Relaxed structures: P-6m2 WC(10-10) on Fm-3m TaN(100)

9 cells of WC(10-10) on 8 of TaN(100), with [1-210] along [001]; the film is strained by +3.3% and +0.7% in the plane and −1.2% along its normal. The learned potential PET-MAD placed the film on the substrate, for up to three pairs of terminations. DFT then relaxed up to 6 Å on each side of the interface, with the rest of the substrate held and the rest of the film rigid, and the same atoms of each slab alone.

The interface (45 C, 48 N, 48 Ta and 45 W atoms), relaxed in r2SCAN+rVV10:
186
Lattice="6.2063 6.2063 0 -6.2063 6.2063 0 0 0 38.4" pbc="T T F"
N -0.277 3.003 7.077
N 2.826 3.003 7.077
N -3.381 6.106 7.077
N -0.277 6.106 7.077
N 2.826 6.106 7.077
N 5.929 6.106 7.077
N -0.277 9.209 7.077
N 2.826 9.209 7.077
Ta 1.272 1.448 7.438
Ta -1.831 4.551 7.438
Ta 1.272 4.551 7.438
Ta 4.376 4.551 7.438
Ta -1.831 7.654 7.438
Ta 1.272 7.654 7.438
Ta 4.376 7.654 7.438
Ta 1.272 10.757 7.438
Ta -0.238 3.025 9.364
Ta 2.865 3.025 9.364
Ta -3.341 6.128 9.364
Ta -0.238 6.128 9.364
Ta 2.865 6.128 9.364
Ta 5.969 6.128 9.364
Ta -0.238 9.231 9.364
Ta 2.865 9.231 9.364
N 1.314 1.476 9.615
N -1.789 4.58 9.615
N 1.314 4.58 9.615
N 4.418 4.579 9.615
N -1.789 7.683 9.615
N 1.314 7.683 9.615
N 4.418 7.683 9.615
N 1.314 10.786 9.615
N -0.301 3.011 11.618
N 2.802 3.011 11.618
N -3.404 6.114 11.618
N -0.301 6.114 11.618
N 2.802 6.114 11.618
N 5.905 6.114 11.618
N -0.301 9.217 11.618
N 2.802 9.217 11.618
Ta 1.259 1.462 11.829
Ta -1.844 4.565 11.829
Ta 1.259 4.565 11.829
Ta 4.362 4.565 11.829
Ta -1.844 7.668 11.829
Ta 1.259 7.668 11.829
Ta 4.362 7.668 11.829
Ta 1.259 10.771 11.829
Ta -0.23 2.814 13.836
Ta -0.063 9.204 13.838
N -1.797 4.335 13.897
N 1.058 4.593 13.907
Ta 2.846 5.926 13.854
Ta -3.169 6.111 13.854
Ta -0.468 6.137 13.924
Ta 5.923 6.31 13.938
N 4.169 7.7 13.9
N -1.838 7.901 13.902
Ta 2.636 9.231 13.917
N -1.603 10.74 13.88
N 1.267 10.998 13.904
Ta 2.812 3.181 14
N 1.302 7.444 13.957
N -4.703 7.629 13.955
Ta 1.359 4.508 16.034
Ta -1.854 4.61 15.999
Ta 4.312 4.571 15.966
Ta -1.803 7.606 16.03
Ta 4.477 7.631 16.017
Ta 1.323 10.677 16.024
Ta 1.225 1.504 16.117
N -0.291 3.046 16.098
N -3.393 6.135 16.111
N -0.235 6.086 16.125
N 2.816 6.141 16.125
Ta 1.274 7.756 16.114
N -0.301 9.235 16.106
N 2.893 9.17 16.139
N 2.878 2.963 16.241
N 5.983 6.062 16.159
N 1.278 1.427 18.142
N 1.262 4.543 18.133
N 4.422 4.546 18.062
N -1.802 4.55 18.09
N -1.788 7.599 18.132
N 1.282 7.668 18.134
N 4.414 7.683 18.122
N 1.353 10.744 18.124
Ta -0.289 3.026 18.727
Ta 2.965 3.106 18.728
Ta 2.957 5.996 18.737
Ta 5.864 6.007 18.729
Ta -3.315 6.064 18.727
Ta -0.291 6.053 18.72
Ta 2.896 9.243 18.716
Ta -0.334 9.296 18.749
C 2.432 4.535 20.503
C 4.41 6.516 20.5
C -1.806 8.774 20.504
C 0.175 10.754 20.501
C 0.257 2.484 20.603
C -3.861 6.6 20.602
C 0.259 6.6 20.589
C 2.347 8.686 20.587
C -1.801 4.54 20.748
W 0.26 0.396 21.35
W 2.344 2.479 21.347
W 2.347 6.598 21.348
W -1.807 2.492 21.357
W -3.85 4.535 21.356
W 0.246 4.546 21.358
W 4.406 4.541 21.379
W -1.795 6.59 21.357
W 0.257 8.69 21.353
C -0.771 1.434 23.021
C -2.834 3.507 23.035
C 1.307 3.511 23.021
C -4.907 5.571 23.021
C -0.767 5.575 23.035
C 3.369 5.578 23.032
C -2.83 7.648 23.021
C 1.303 7.644 23.033
C -0.763 9.711 23.033
W 1.303 1.438 23.852
W -0.766 3.506 23.852
W 3.371 3.507 23.852
W -2.835 5.576 23.852
W 1.307 5.574 23.851
W 5.44 5.576 23.852
W -0.768 7.648 23.852
W 3.373 7.64 23.851
W 1.299 9.715 23.851
C 0.27 2.472 25.523
C -1.799 4.541 25.523
C 2.338 4.541 25.523
C -3.868 6.61 25.523
C 0.27 6.61 25.523
C 4.407 6.61 25.523
C -1.799 8.679 25.523
C 2.338 8.679 25.523
C 0.27 10.747 25.523
W 0.266 0.404 26.348
W -1.803 2.472 26.348
W 2.335 2.472 26.348
W -3.871 4.541 26.348
W 0.266 4.541 26.348
W 4.404 4.541 26.348
W -1.803 6.61 26.348
W 2.335 6.61 26.348
W 0.266 8.679 26.348
C -0.768 1.438 28.004
C -2.837 3.507 28.004
C 1.3 3.507 28.004
C -4.906 5.576 28.004
C -0.768 5.576 28.004
C 3.369 5.576 28.004
C -2.837 7.644 28.004
C 1.3 7.644 28.004
C -0.768 9.713 28.004
W 1.301 1.439 28.848
W -0.767 3.508 28.848
W 3.37 3.508 28.848
W -2.836 5.577 28.848
W 1.301 5.577 28.848
W 5.439 5.577 28.848
W -0.767 7.645 28.848
W 3.37 7.645 28.848
W 1.301 9.714 28.848
C 0.266 2.472 30.552
C -1.803 4.541 30.552
C 2.335 4.541 30.552
C -3.872 6.609 30.552
C 0.266 6.609 30.552
C 4.404 6.609 30.552
C -1.803 8.678 30.552
C 2.335 8.678 30.552
C 0.266 10.747 30.552
W 0.267 0.403 31.237
W -1.802 2.472 31.237
W 2.335 2.472 31.237
W -3.871 4.54 31.237
W 0.266 4.54 31.237
W 4.404 4.54 31.237
W -1.802 6.609 31.237
W 2.335 6.609 31.237
W 0.267 8.678 31.237

The strained slab of P-6m2 WC(10-10) alone (45 C and 45 W atoms), relaxed in r2SCAN+rVV10:
90
Lattice="6.2063 6.2063 0 -6.2063 6.2063 0 0 0 24" pbc="T T F"
C -0.224 2.517 6.769
C -2.293 4.585 6.769
C 1.845 4.585 6.769
C -4.361 6.654 6.769
C -0.224 6.654 6.769
C 3.914 6.654 6.769
C -2.293 8.723 6.769
C 1.845 8.723 6.769
C -0.224 10.792 6.769
W -0.224 0.448 7.344
W -2.293 2.517 7.344
W 1.845 2.517 7.344
W -4.362 4.585 7.344
W -0.224 4.585 7.344
W 3.913 4.585 7.344
W -2.293 6.654 7.344
W 1.845 6.654 7.344
W -0.224 8.723 7.344
C -1.259 1.482 9.047
C -3.327 3.551 9.047
C 0.81 3.551 9.047
C -5.396 5.619 9.047
C -1.259 5.619 9.047
C 2.879 5.619 9.047
C -3.327 7.688 9.047
C 0.81 7.688 9.047
C -1.259 9.757 9.047
W 0.81 1.482 9.855
W -1.258 3.551 9.855
W 2.879 3.551 9.855
W -3.327 5.62 9.855
W 0.81 5.62 9.855
W 4.948 5.62 9.855
W -1.258 7.689 9.855
W 2.879 7.689 9.855
W 0.81 9.757 9.855
C -0.223 2.517 11.525
C -2.292 4.585 11.525
C 1.846 4.585 11.525
C -4.36 6.654 11.525
C -0.223 6.654 11.525
C 3.915 6.654 11.525
C -2.292 8.723 11.525
C 1.846 8.723 11.525
C -0.223 10.792 11.525
W -0.226 0.448 12.35
W -2.295 2.516 12.35
W 1.843 2.516 12.35
W -4.364 4.585 12.35
W -0.226 4.585 12.35
W 3.911 4.585 12.35
W -2.295 6.654 12.35
W 1.843 6.654 12.35
W -0.226 8.723 12.35
C -1.261 1.482 14.006
C -3.33 3.551 14.006
C 0.808 3.551 14.006
C -5.398 5.62 14.006
C -1.261 5.62 14.006
C 2.877 5.62 14.006
C -3.33 7.689 14.006
C 0.808 7.689 14.006
C -1.261 9.757 14.006
W 0.809 1.483 14.851
W -1.26 3.552 14.851
W 2.878 3.552 14.851
W -3.329 5.621 14.851
W 0.809 5.621 14.851
W 4.946 5.621 14.851
W -1.26 7.69 14.851
W 2.878 7.69 14.851
W 0.809 9.758 14.851
C -0.226 2.516 16.555
C -2.295 4.585 16.555
C 1.842 4.585 16.555
C -4.364 6.654 16.555
C -0.226 6.653 16.555
C 3.911 6.653 16.555
C -2.295 8.722 16.555
C 1.842 8.722 16.555
C -0.226 10.791 16.555
W -0.226 0.447 17.239
W -2.295 2.516 17.239
W 1.843 2.516 17.239
W -4.363 4.584 17.239
W -0.226 4.585 17.239
W 3.912 4.585 17.239
W -2.295 6.653 17.239
W 1.843 6.653 17.239
W -0.226 8.722 17.239
